Relaxed point defects in AgLaO2 (R-3m)

Each is one defect in a periodic cell, named by the atoms that it adds and removes. Nearby atoms may have rearranged, and its site needn't be the most stable one. Unless it was free, the lattice is the bulk crystal's, which may come from another functional.

One O vacancy (Ag16La16O31), relaxed in r2SCAN:
63
Lattice="7.6403 -4.4112 -6.1519 0 8.8223 -6.1519 15.2807 8.8223 -6.1519" pbc="T T T"
La 15.281 8.822 -15.36
La 20.939 12.089 -15.411
O 19.104 11.029 -14.374
O 13.363 7.715 -14.34
O 17.199 7.715 -14.34
O 20.995 7.722 -14.332
O 15.281 11.037 -14.34
O 17.185 14.321 -14.332
Ag 11.422 4.459 -12.291
Ag 19.139 4.459 -12.291
Ag 9.572 7.663 -12.291
Ag 13.33 7.696 -12.295
Ag 17.231 7.696 -12.295
Ag 20.989 7.663 -12.291
Ag 19.098 11.026 -12.327
Ag 15.281 11.074 -12.295
Ag 13.431 14.346 -12.291
Ag 17.131 14.346 -12.291
Ag 7.64 4.411 -11.953
O 15.281 4.418 -10.289
O 13.334 7.698 -10.254
O 17.228 7.698 -10.254
O 11.467 11.024 -10.289
O 15.281 11.07 -10.254
O 11.48 4.424 -10.246
O 19.081 4.424 -10.246
O 9.572 7.73 -10.246
O 13.372 14.312 -10.246
La 9.622 3.267 -9.26
La 13.394 3.316 -9.256
La 17.168 3.316 -9.256
La 7.64 6.7 -9.26
La 9.568 9.941 -9.256
La 11.455 13.21 -9.256
La 7.64 0.001 -9.18
La 3.821 6.616 -9.18
La 11.459 6.616 -9.18
La 15.281 6.653 -9.189
La 13.402 9.907 -9.189
La 17.16 9.907 -9.189
O 7.64 2.313 -8.252
O 5.823 5.46 -8.252
O 9.458 5.46 -8.252
O 9.566 -1.1 -8.18
O 11.458 2.207 -8.222
O 13.377 5.499 -8.18
O 3.83 8.835 -8.18
O 7.64 8.819 -8.222
O 11.451 8.835 -8.18
O 15.281 8.822 -8.23
Ag 11.463 2.204 -6.175
Ag 7.64 2.331 -6.194
Ag 5.839 5.451 -6.194
Ag 9.442 5.451 -6.194
Ag 7.64 8.825 -6.175
O 5.709 -1.092 -4.094
O 3.814 2.202 -4.137
O 7.64 2.228 -4.147
O 1.909 5.49 -4.094
O 5.749 5.503 -4.147
O 9.531 5.503 -4.147
La 5.712 1.119 -3.105
La 3.825 4.387 -3.105
